Relaxed point defects in SrSn2O3 (Pcca)

Each is one defect in a periodic cell, named by the atoms that it adds and removes. Nearby atoms may have rearranged, and its site needn't be the most stable one. Unless it was free, the lattice is the bulk crystal's, which may come from another functional.

Y in place of one Sn atom (O24Sn15Sr8Y, charge +1), loosely relaxed in r2SCAN+rVV10:
48
Lattice="5.6861 9.6402 0 5.6861 -9.6402 0 5.6861 0 -9.831" pbc="T T T"
O 10.951 -1.588 -9.344
O 8.916 1.611 -9.336
O 14.627 1.604 -9.339
O 10.94 8.043 -9.34
Sn 10.601 -6.827 -8.979
Sn 9.261 6.825 -8.974
Sn 9.262 -2.777 -8.936
Sn 10.619 2.792 -8.932
Sr 7.082 0.002 -8.631
Sr 12.79 -0.011 -8.622
O 8.51 -1.557 -7.373
O 14.18 -1.643 -7.376
O 11.38 1.577 -7.369
O 5.693 1.662 -7.376
Sr 4.257 -0.021 -6.17
Sr 9.962 -0.004 -6.133
Sn 7.759 -2.775 -5.819
Y 6.496 2.803 -5.792
Sn 12.148 2.775 -5.817
Sn 7.718 6.816 -5.839
O 8.14 -8.079 -5.396
O 6.087 -1.561 -5.396
O 11.767 -1.614 -5.402
O 8.182 1.646 -5.377
O 8.9 7.977 -4.501
O 8.931 -1.588 -4.427
O 5.319 1.641 -4.448
O 10.999 1.586 -4.407
Sn 9.259 -6.866 -4.032
Sn 4.93 -2.804 -4.046
Sn 10.594 -2.795 -4.02
Sn 9.363 2.785 -3.956
Sr 7.119 -0.025 -3.662
Sr 12.806 -0.035 -3.687
O 5.641 -1.586 -2.472
O 11.354 -1.606 -2.461
O 2.853 1.591 -2.469
O 8.544 1.583 -2.447
Sr 4.255 0.003 -1.192
Sr 9.945 -0.015 -1.212
Sn 7.778 -6.833 -0.897
Sn 6.409 -2.792 -0.901
Sn 7.761 2.792 -0.886
Sn 6.429 6.839 -0.882
O 6.078 -8.019 -0.493
O 2.411 -1.578 -0.487
O 8.101 -1.595 -0.503
O 6.09 1.589 -0.482

Y in place of one Sn atom (O24Sn15Sr8Y, charge -1), loosely relaxed in r2SCAN+rVV10:
48
Lattice="5.6861 9.6402 0 5.6861 -9.6402 0 5.6861 0 -9.831" pbc="T T T"
O 10.947 -1.735 -9.413
O 10.937 7.928 -9.354
O 8.919 1.411 -9.337
O 14.599 1.421 -9.263
Sn 10.591 -6.867 -9.148
Sn 10.598 2.66 -9.017
Sn 9.288 -2.906 -8.875
Sn 9.28 6.722 -8.85
Sr 12.716 -0.171 -8.601
Sr 7.048 -0.134 -8.617
O 5.715 1.619 -7.49
O 11.4 1.544 -7.398
O 14.214 -1.658 -7.301
O 8.59 -1.581 -7.338
Sr 4.171 0.143 -6.208
Sr 9.915 0.105 -6.096
Y 6.477 2.882 -5.997
Sn 12.119 2.864 -5.897
Sn 7.776 -2.687 -5.721
Sn 7.777 6.893 -5.663
O 6.104 -1.36 -5.494
O 8.091 -7.938 -5.369
O 11.79 -1.484 -5.375
O 8.195 1.814 -5.343
O 5.282 1.827 -4.554
O 8.933 -1.436 -4.367
O 10.985 1.724 -4.44
O 8.962 8.254 -4.383
Sn 4.965 -2.664 -4.152
Sn 10.593 -2.725 -4.056
Sn 9.238 -6.72 -4.01
Sn 9.352 2.895 -3.865
Sr 7.035 0.162 -3.699
Sr 12.75 0.121 -3.645
O 5.754 -1.582 -2.509
O 11.411 -1.594 -2.458
O 2.935 1.61 -2.456
O 8.566 1.574 -2.406
Sr 4.202 -0.152 -1.243
Sr 9.875 -0.145 -1.196
Sn 6.435 -2.907 -0.969
Sn 6.439 6.765 -0.921
Sn 2.079 2.696 -0.834
Sn 7.764 2.689 -0.769
O 6.096 -8.227 -0.574
O 6.077 1.39 -0.516
O 8.113 -1.758 -0.413
O 2.41 -1.698 -0.435

Y in place of one Sn atom (O24Sn15Sr8Y, atomic moments summing to 0.4 μB), loosely relaxed in r2SCAN+rVV10:
48
Lattice="5.6861 9.6402 0 5.6861 -9.6402 0 5.6861 0 -9.831" pbc="T T T"
O 10.948 -1.741 -9.41
O 10.936 7.909 -9.365
O 8.918 1.436 -9.312
O 14.608 1.431 -9.282
Sn 10.595 -6.903 -9.115
Sn 10.61 2.67 -9.012
Sn 9.283 -2.893 -8.863
Sn 9.271 6.727 -8.862
Sr 12.719 -0.165 -8.605
Sr 7.039 -0.138 -8.614
O 5.725 1.641 -7.468
O 11.413 1.559 -7.399
O 8.587 -1.572 -7.338
O 14.22 -1.646 -7.317
Sr 4.181 0.139 -6.2
Sr 9.912 0.117 -6.107
Y 6.481 2.897 -5.949
Sn 12.131 2.866 -5.891
Sn 7.77 -2.674 -5.734
Sn 7.762 6.901 -5.702
O 6.1 -1.374 -5.474
O 8.107 -7.936 -5.363
O 11.781 -1.488 -5.402
O 8.2 1.829 -5.339
O 5.283 1.827 -4.535
O 8.928 -1.438 -4.371
O 10.998 1.721 -4.443
O 8.938 8.208 -4.411
Sn 4.953 -2.667 -4.143
Sn 10.594 -2.715 -4.068
Sn 9.236 -6.739 -3.98
Sn 9.369 2.887 -3.867
Sr 12.748 0.106 -3.656
Sr 7.043 0.16 -3.691
O 5.738 -1.573 -2.512
O 11.412 -1.606 -2.469
O 2.918 1.594 -2.443
O 8.582 1.578 -2.407
Sr 9.879 -0.156 -1.211
Sr 4.196 -0.148 -1.224
Sn 6.428 -2.894 -0.982
Sn 6.433 6.75 -0.932
Sn 2.087 2.69 -0.832
Sn 7.759 2.685 -0.792
O 6.092 -8.211 -0.563
O 6.082 1.411 -0.52
O 8.107 -1.756 -0.428
O 2.41 -1.721 -0.433

Y in place of one Sn atom (O24Sn15Sr8Y, charge +1), relaxed in HSE06:
48
Lattice="5.6861 9.6402 0 5.6861 -9.6402 0 5.6861 0 -9.831" pbc="T T T"
O 10.947 -1.599 -9.358
O 14.63 1.615 -9.351
O 10.936 8.035 -9.35
O 8.921 1.626 -9.349
Sn 10.602 -6.83 -8.977
Sn 9.257 6.828 -8.974
Sn 9.258 -2.772 -8.933
Sn 10.624 2.79 -8.925
Sr 7.087 0.004 -8.646
Sr 12.786 -0.013 -8.635
O 14.176 -1.644 -7.377
O 8.511 -1.549 -7.373
O 11.378 1.569 -7.367
O 5.693 1.662 -7.374
Sr 4.254 -0.029 -6.154
Sr 9.96 -0.003 -6.116
Sn 7.762 -2.77 -5.825
Y 6.495 2.77 -5.798
Sn 12.146 2.77 -5.82
Sn 7.722 6.82 -5.842
O 8.138 -8.074 -5.386
O 6.089 -1.571 -5.388
O 11.771 -1.628 -5.392
O 8.182 1.671 -5.366
O 5.312 1.663 -4.458
O 8.903 7.954 -4.507
O 8.934 -1.601 -4.438
O 10.998 1.599 -4.414
Sn 9.247 -6.869 -4.025
Sn 4.938 -2.805 -4.043
Sn 10.596 -2.792 -4.017
Sn 9.366 2.786 -3.948
Sr 7.119 -0.026 -3.675
Sr 12.804 -0.038 -3.7
O 5.642 -1.58 -2.474
O 11.352 -1.603 -2.463
O 2.85 1.587 -2.468
O 8.544 1.58 -2.449
Sr 4.257 0.006 -1.18
Sr 9.946 -0.014 -1.201
Sn 7.781 -6.832 -0.9
Sn 6.407 -2.788 -0.906
Sn 7.766 2.791 -0.89
Sn 6.425 6.844 -0.885
O 6.082 -8.005 -0.48
O 2.408 -1.587 -0.477
O 8.098 -1.604 -0.492
O 6.095 1.603 -0.469

Y in place of one Sn atom (O24Sn15Sr8Y, atomic moments summing to 0.3 μB), relaxed in HSE06:
48
Lattice="5.6861 9.6402 0 5.6861 -9.6402 0 5.6861 0 -9.831" pbc="T T T"
O 10.946 -1.753 -9.42
O 10.934 7.898 -9.375
O 14.611 1.445 -9.3
O 8.925 1.452 -9.322
Sn 10.595 -6.901 -9.108
Sn 10.616 2.673 -9.003
Sn 9.281 -2.889 -8.857
Sn 9.267 6.73 -8.865
Sr 12.72 -0.163 -8.624
Sr 7.04 -0.133 -8.632
O 5.713 1.64 -7.465
O 11.408 1.553 -7.395
O 8.58 -1.565 -7.339
O 14.219 -1.64 -7.325
Sr 4.178 0.135 -6.176
Sr 9.909 0.12 -6.094
Y 6.471 2.861 -5.954
Sn 12.13 2.858 -5.89
Sn 7.778 -2.675 -5.739
Sn 7.769 6.906 -5.714
O 6.105 -1.389 -5.46
O 8.108 -7.927 -5.353
O 11.786 -1.504 -5.394
O 8.195 1.854 -5.326
O 10.996 1.728 -4.45
O 5.277 1.843 -4.535
O 8.937 -1.453 -4.389
O 8.943 8.184 -4.421
Sn 4.961 -2.67 -4.135
Sn 10.601 -2.718 -4.068
Sn 9.228 -6.736 -3.972
Sn 9.372 2.887 -3.864
Sr 12.751 0.102 -3.674
Sr 7.046 0.154 -3.701
O 5.731 -1.569 -2.509
O 11.407 -1.604 -2.469
O 2.91 1.592 -2.441
O 8.578 1.573 -2.415
Sr 9.882 -0.152 -1.199
Sr 4.199 -0.143 -1.207
Sn 6.426 -2.892 -0.985
Sn 6.433 6.755 -0.935
Sn 2.091 2.694 -0.832
Sn 7.766 2.683 -0.803
O 6.096 -8.192 -0.547
O 6.085 1.431 -0.507
O 8.104 -1.765 -0.424
O 2.409 -1.73 -0.423

Y in place of one Sn atom (O24Sn15Sr8Y, charge -1), relaxed in HSE06:
48
Lattice="5.6861 9.6402 0 5.6861 -9.6402 0 5.6861 0 -9.831" pbc="T T T"
O 10.946 -1.752 -9.426
O 10.938 7.913 -9.366
O 8.925 1.426 -9.347
O 14.594 1.435 -9.282
Sn 10.588 -6.86 -9.145
Sn 10.602 2.659 -9.009
Sn 9.29 -2.908 -8.866
Sn 9.278 6.722 -8.85
Sr 12.715 -0.173 -8.62
Sr 7.048 -0.129 -8.632
O 5.698 1.617 -7.494
O 11.399 1.54 -7.393
O 14.215 -1.654 -7.307
O 8.584 -1.58 -7.339
Sr 4.17 0.142 -6.187
Sr 9.908 0.112 -6.085
Y 6.468 2.845 -6.012
Sn 12.119 2.859 -5.897
Sn 7.784 -2.69 -5.729
Sn 7.784 6.903 -5.67
O 6.111 -1.378 -5.477
O 8.091 -7.925 -5.358
O 11.795 -1.494 -5.368
O 8.192 1.841 -5.33
O 5.274 1.846 -4.557
O 8.94 -1.451 -4.387
O 10.987 1.735 -4.448
O 8.969 8.24 -4.387
Sn 4.97 -2.662 -4.142
Sn 10.604 -2.723 -4.056
Sn 9.231 -6.717 -3.998
Sn 9.355 2.892 -3.861
Sr 12.753 0.119 -3.658
Sr 7.036 0.164 -3.712
O 5.752 -1.581 -2.505
O 11.408 -1.591 -2.456
O 2.924 1.61 -2.452
O 8.562 1.571 -2.411
Sr 4.202 -0.149 -1.229
Sr 9.879 -0.14 -1.182
Sn 6.435 -2.909 -0.972
Sn 6.44 6.767 -0.926
Sn 2.081 2.7 -0.832
Sn 7.765 2.687 -0.781
O 6.099 -8.207 -0.561
O 6.076 1.405 -0.5
O 8.113 -1.773 -0.407
O 2.411 -1.713 -0.425
